Relaxed structures from a DFT study of the etch step Cl2(g) → 2 Cl (each on 1 Ir) (Cl2 breaking its Cl-Cl bond) on bare IrO2(110)

They can include metastable forms and reference structures, such as a clean host or a free molecule. Learned potentials proposed many of the starting structures, and made any amorphous part.

A slab (Cl2Ir36O72), relaxed in r2SCAN+rVV10 with the first 36 atoms held:
110
Lattice="11.395 0 0 -4.3741 10.5221 0 0 0 25" pbc="T T F"
O 0 0 6
O 8.767 1.754 6
O 6.139 3.507 6
O 3.511 5.261 6
O 0.882 7.015 6
O -1.746 8.768 6
O 2.398 0.747 7.21
Ir 4.383 0.877 7.21
Ir 10.081 0.877 7.21
O 6.369 1.006 7.21
O -0.23 2.501 7.21
Ir 1.755 2.631 7.21
Ir 7.453 2.631 7.21
O 3.741 2.76 7.21
O 8.537 4.255 7.21
Ir -0.873 4.384 7.21
Ir 4.825 4.384 7.21
O 1.113 4.513 7.21
O 5.908 6.008 7.21
Ir 2.196 6.138 7.21
Ir 7.894 6.138 7.21
O -1.516 6.267 7.21
O 3.28 7.762 7.21
Ir -0.432 7.891 7.21
Ir 5.266 7.891 7.21
O 7.251 8.021 7.21
O 0.652 9.516 7.21
Ir -3.06 9.645 7.21
Ir 2.638 9.645 7.21
O 4.623 9.774 7.21
O 0 0 8.419
O 8.767 1.754 8.419
O 6.139 3.507 8.419
O 3.511 5.261 8.419
O 0.882 7.015 8.419
O -1.746 8.768 8.419
O 4.24 0.664 9.124
O 1.614 2.416 9.123
O -1 4.196 9.125
O 7.753 5.927 9.126
O 5.137 7.694 9.127
O 2.492 9.433 9.123
O 6.739 1.563 10.273
Ir 3.027 1.69 10.341
O 4.11 3.316 10.274
Ir 0.401 3.442 10.338
O 1.483 5.069 10.276
Ir 9.161 5.201 10.344
O -1.152 6.823 10.285
Ir 6.543 6.944 10.347
O 7.622 8.569 10.287
Ir 3.906 8.707 10.337
O 4.992 10.33 10.276
Ir 1.279 10.46 10.341
O 1.941 0.065 10.447
Ir 8.723 1.689 10.365
O -0.685 1.817 10.442
Ir 6.094 3.443 10.364
O 8.082 3.572 10.429
Ir 3.465 5.197 10.365
O 5.45 5.325 10.429
Ir 0.836 6.949 10.37
O 2.822 7.081 10.442
Ir -1.791 8.703 10.37
O 0.195 8.834 10.448
Ir 6.976 10.454 10.369
O 4.447 0.976 11.56
O 1.816 2.722 11.557
O -0.814 4.468 11.552
O 7.9 6.131 11.584
O 5.318 7.979 11.55
O 2.697 9.738 11.556
O 8.669 1.605 12.315
O 6.035 3.361 12.314
O 3.401 5.116 12.316
O 0.78 6.87 12.321
O -1.846 8.627 12.32
O 6.923 10.382 12.32
O 8.444 4.098 13.45
Ir -0.978 4.245 13.449
O 5.778 5.876 13.429
Ir 5.156 7.755 13.445
O 2.3 0.612 13.514
Ir 4.281 0.732 13.464
O -0.329 2.368 13.503
Ir 1.653 2.49 13.46
Ir 7.355 2.488 13.539
Ir 4.721 4.245 13.541
Ir 7.771 5.999 13.545
O 3.178 7.626 13.51
O 0.553 9.377 13.506
Ir -3.158 9.508 13.55
Ir 2.534 9.504 13.459
Ir 9.983 0.738 13.551
O 6.269 0.866 13.601
O 3.642 2.618 13.608
O 1.007 4.375 13.605
Ir 2.094 5.997 13.552
O -1.619 6.124 13.619
Ir -0.534 7.748 13.553
O 7.142 7.889 13.576
O 4.523 9.635 13.608
O 8.684 1.647 14.707
O 6.076 3.412 14.707
O 3.431 5.146 14.708
O 0.803 6.908 14.713
O -1.809 8.679 14.708
O 6.949 10.419 14.711
Cl 7.455 5.721 15.761
Cl 7.462 7.621 16.843

A slab (Cl2Ir36O72), relaxed in r2SCAN+rVV10 with the first 36 atoms held:
110
Lattice="11.395 0 0 -4.3741 10.5221 0 0 0 25" pbc="T T F"
O 0 0 6
O 8.767 1.754 6
O 6.139 3.507 6
O 3.511 5.261 6
O 0.882 7.015 6
O -1.746 8.768 6
O 2.398 0.747 7.21
Ir 4.383 0.877 7.21
Ir 10.081 0.877 7.21
O 6.369 1.006 7.21
O -0.23 2.501 7.21
Ir 1.755 2.631 7.21
Ir 7.453 2.631 7.21
O 3.741 2.76 7.21
O 8.537 4.255 7.21
Ir -0.873 4.384 7.21
Ir 4.825 4.384 7.21
O 1.113 4.513 7.21
O 5.908 6.008 7.21
Ir 2.196 6.138 7.21
Ir 7.894 6.138 7.21
O -1.516 6.267 7.21
O 3.28 7.762 7.21
Ir -0.432 7.891 7.21
Ir 5.266 7.891 7.21
O 7.251 8.021 7.21
O 0.652 9.516 7.21
Ir -3.06 9.645 7.21
Ir 2.638 9.645 7.21
O 4.623 9.774 7.21
O 0 0 8.419
O 8.767 1.754 8.419
O 6.139 3.507 8.419
O 3.511 5.261 8.419
O 0.882 7.015 8.419
O -1.746 8.768 8.419
O 4.249 0.676 9.124
O 1.624 2.429 9.123
O -0.989 4.215 9.126
O 7.764 5.943 9.128
O 5.154 7.719 9.126
O 2.501 9.446 9.122
O 6.744 1.569 10.283
Ir 3.033 1.697 10.341
O 4.117 3.323 10.283
Ir 0.406 3.448 10.337
O 1.488 5.075 10.287
Ir 9.163 5.205 10.349
O -1.149 6.828 10.297
Ir 6.546 6.952 10.349
O 7.628 8.574 10.296
Ir 3.91 8.713 10.337
O 4.997 10.337 10.287
Ir 1.285 10.467 10.341
O 1.948 0.072 10.44
Ir 8.729 1.696 10.367
O -0.679 1.824 10.432
Ir 6.101 3.451 10.368
O 8.088 3.576 10.425
Ir 3.472 5.204 10.367
O 5.454 5.333 10.425
Ir 0.842 6.956 10.369
O 2.828 7.088 10.432
Ir -1.785 8.711 10.369
O 0.201 8.841 10.44
Ir 6.982 10.462 10.369
O 4.449 0.975 11.56
O 1.815 2.718 11.556
O -0.818 4.455 11.551
O 7.847 6.067 11.592
O 5.31 7.969 11.55
O 2.696 9.734 11.555
O 8.686 1.635 12.321
O 6.058 3.386 12.321
O 3.431 5.141 12.321
O 0.809 6.896 12.319
O -1.826 8.649 12.319
O 6.939 10.409 12.319
Ir -0.964 4.244 13.449
Ir 5.17 7.755 13.449
O 2.314 0.614 13.54
Ir 4.293 0.742 13.466
O -0.321 2.368 13.535
Ir 1.662 2.491 13.46
O 8.457 4.119 13.546
O 5.813 5.884 13.546
O -1.58 6.133 13.511
O 3.19 7.628 13.536
Ir -0.517 7.755 13.543
O 7.15 7.91 13.512
O 0.56 9.387 13.539
Ir -3.154 9.515 13.543
Ir 2.543 9.506 13.46
Ir 9.985 0.738 13.553
O 6.282 0.87 13.578
Ir 7.361 2.496 13.553
O 3.648 2.628 13.578
Ir 4.734 4.248 13.553
O 1.02 4.376 13.579
Ir 2.104 5.996 13.552
Ir 7.816 6.023 13.559
O 4.53 9.637 13.579
O 8.679 1.628 14.715
O 6.027 3.341 14.706
O 3.427 5.133 14.715
O 0.8 6.896 14.71
O -1.86 8.598 14.715
O 6.943 10.401 14.71
Cl 8.03 6.346 15.785
Cl 7.064 4.964 17.132
